Relaxed point defects in CaY6Nb6O18 (R-3)

Each is one defect in a periodic cell, named by the atoms that it adds and removes. Nearby atoms may have rearranged, and its site needn't be the most stable one. Unless it was free, the lattice is the bulk crystal's, which may come from another functional.

One Nb vacancy (Ca4Nb23O72Y24, net moment 1 μB), relaxed in r2SCAN:
123
Lattice="7.079 -4.087 -10.1182 0 8.1741 -10.1182 14.1579 8.1741 -10.1182" pbc="T T T"
O 20.751 10.418 -27.847
Y 18.41 10.163 -26.188
O 20.098 9.005 -25.181
O 16.486 9.936 -25.205
Nb 14.768 9.678 -24.162
O 13.497 6.5 -22.848
O 15.949 8.417 -22.795
O 13.042 9.597 -22.822
O 15.345 11.402 -22.823
O 19.072 6.67 -22.697
Y 16.995 10.305 -21.811
Ca 14.123 8.168 -21.5
Nb 20.006 5.331 -21.312
Y 17.269 6.883 -21.268
Y 13.766 11.596 -21.215
Y 11.27 6.064 -21.124
O 18.465 5.325 -20.306
O 12.963 4.946 -20.191
O 9.316 5.823 -20.151
O 15.25 6.771 -20.177
O 12.356 7.916 -20.164
O 17.529 8.813 -20.191
O 14.818 9.844 -20.17
O 11.96 10.803 -20.201
O 14.466 13.409 -20.212
Nb 7.605 5.627 -19.055
Nb 13.536 6.665 -18.829
Nb 15.771 8.411 -18.821
Nb 13.152 9.472 -18.811
Y 13.79 3.47 -18.664
Y 10.298 10.917 -18.674
O 8.801 4.328 -17.76
O 11.811 6.397 -17.763
O 16.851 7.046 -17.761
O 8.31 7.32 -17.833
O 11.961 2.643 -17.66
O 14.52 5.269 -17.676
O 6.085 5.755 -17.652
O 11.456 9.328 -17.67
O 16.495 9.951 -17.655
O 13.803 11.069 -17.706
O 10.464 12.89 -17.66
O 17.75 3.472 -17.539
Y 18.088 5.481 -16.868
Y 9.882 6.151 -16.786
Nb 15.168 6.878 -16.596
Nb 12.535 7.946 -16.6
Nb 14.776 9.662 -16.568
Ca 6.952 4.054 -16.502
Nb 13.153 1.289 -16.287
Nb 8.697 12.5 -16.287
Y 6.672 7.527 -16.18
Y 10.291 2.69 -16.136
O 10.756 7.577 -15.263
O 13.778 2.902 -15.191
O 10.47 4.668 -15.171
O 16.377 5.556 -15.244
O 13.482 6.494 -15.248
O 15.94 8.402 -15.229
O 7.465 9.359 -15.171
O 13.045 9.558 -15.249
O 9.796 11.141 -15.203
O 11.439 1.125 -15.138
O 8.182 2.677 -15.117
O 5.315 3.813 -15.052
O 7.75 5.716 -15.131
O 4.882 6.72 -15.116
Y 14.595 4.683 -14.268
Y 10.94 9.553 -14.255
Nb 12.539 -0.235 -14.061
Nb 8.076 10.959 -14.07
Ca 14.148 8.166 -13.901
Nb 8.702 4.31 -13.793
Nb 6.1 5.384 -13.758
Nb 6.492 2.574 -13.741
Y 11.343 6.083 -13.684
Y 3.214 6.762 -13.62
Y 6.73 -0.609 -13.515
O 10.78 -0.636 -12.665
O 4.775 2.322 -12.65
O 9.811 2.955 -12.696
O 9.443 5.87 -12.656
O 6.744 7.006 -12.686
O 9.272 9.627 -12.726
O 7.482 1.183 -12.56
O 13.032 4.989 -12.625
O 4.394 5.241 -12.59
O 12.315 7.91 -12.627
O 15.235 6.775 -12.548
O 3.278 8.739 -12.522
Y 10.935 1.376 -11.691
Y 7.476 8.782 -11.686
Nb 8.124 2.837 -11.518
Nb 5.5 3.89 -11.515
Nb 7.76 5.616 -11.528
Nb 13.414 6.549 -11.256
Nb 1.483 8.358 -11.166
O 11.893 6.441 -10.262
O 9.29 1.472 -10.16
O 6.438 2.459 -10.179
O 3.717 3.526 -10.159
O 8.905 4.381 -10.184
O 6.008 5.542 -10.178
O 6.654 -1.208 -10.14
O 2.604 7.02 -10.092
O 8.311 7.334 -10.146
Y 7.464 0.619 -9.21
Y 3.898 5.518 -9.186
Y 10.056 6.357 -9.097
Ca 7.125 4.128 -8.852
Nb 0.931 6.811 -8.905
Y 4.268 2.032 -8.532
O 2.217 5.555 -7.675
O 5.926 0.89 -7.569
O 8.207 2.703 -7.518
O 5.318 3.852 -7.529
O 7.735 5.769 -7.475
Y 0.449 4.64 -6.535
Nb 6.482 2.578 -6.188
O 4.755 2.302 -5.108
O 1.2 3.153 -5.007
Y 2.862 2.031 -4.091
O 0.554 1.6 -2.353
